AgSc3As2Se2 (P-4m2)

This crystal was modelled from AgAl3As2Se2 (P-4m2; itself a constructed crystal) by replacing Al by Sc.

How was it computed?
r2SCAN: meta-GGA DFT (our DFT code), gave the structure
HSE06: hybrid DFT (our DFT code), relaxed for itself
PBEsol: plane-wave DFT (our DFT code), relaxed for itself
SevenNet-l3i5: machine-learned potential, relaxed for itself

Computing times, on virtual CPUs of a shared AMD EPYC server
Method | k-points | One run
r2SCAN (our DFT code) | 6×6×2 | 55 s on 1 CPU
PBEsol (our DFT code) | 6×6×2 | 32 s on 1 CPU
r2SCAN+SOC (our DFT code) | 6×6×2 | 2.3 min on 1 CPU
rMS-RPBEl (VASP) | 6×6×2 | not given
HSE06 (our DFT code) | 5×5×2 | 82 s on 2 CPUs
SevenNet-l3i5 | n/a | under 1 s on 1 CPU
One run is the wall time to compute the 8-atom cell from scratch, at fixed geometry with those k-points, plus any analysis of its bands, orbitals and charges, which differs between methods. Semilocal runs correct the energies, forces and stresses of HSE06 (our DFT code) for a coarse k-mesh, and a single run's time leaves them out.

The HSE06 k-mesh is coarse, which can put its gap about 0.1 eV off.

Where are the atoms?
The crystal is tetragonal (P-4m2). Its primitive cell in extended XYZ format, in Å:
8
Lattice="4.317 0 0 0 4.317 0 0 0 11.9712" pbc="T T T"
Sc 0 0 5.986
Sc 2.158 2.158 2.954
Sc 2.158 2.158 9.017
As 0 2.158 4.472
As 2.158 0 7.499
Se 0 2.158 10.422
Se 2.158 0 1.549
Ag 0 0 0

Ag has 4 Se at 2.66 Å.

What does the calculation predict?
Property | r2SCAN | HSE06 | PBEsol | SevenNet-l3i5
Band gap (eV) | 1.35 | 1.94 | 1.01 | n/a
Formation energy (eV/atom) | −1.131 | −1.128 | −0.874 | −0.885
Volume per atom (Å³) | 27.89 | 28.10 | 27.00 | 28.72
Mean static permittivity | 10.3 | n/a | n/a | n/a
Bulk modulus (GPa) | n/a | n/a | 56 | 44
Harmonic-mean electron mass (m_e) | 1.429 | 1.196 | 1.333 | n/a
Harmonic-mean hole mass (m_e) | 1.02 | 1.02 | 0.92 | n/a
Long-wavelength refractive index | 2.66 | n/a | 2.87 | n/a
Shear modulus (GPa) | n/a | n/a | 6 | 8

In r2SCAN the gap is indirect; the valence edge is mainly Se p and Ag d; the conduction edge is mainly Sc d.

What is known of its stability?
At 0 K, r2SCAN finds no imaginary vibration at the zone centre, though PBEsol finds a vibration that is very soft or unstable.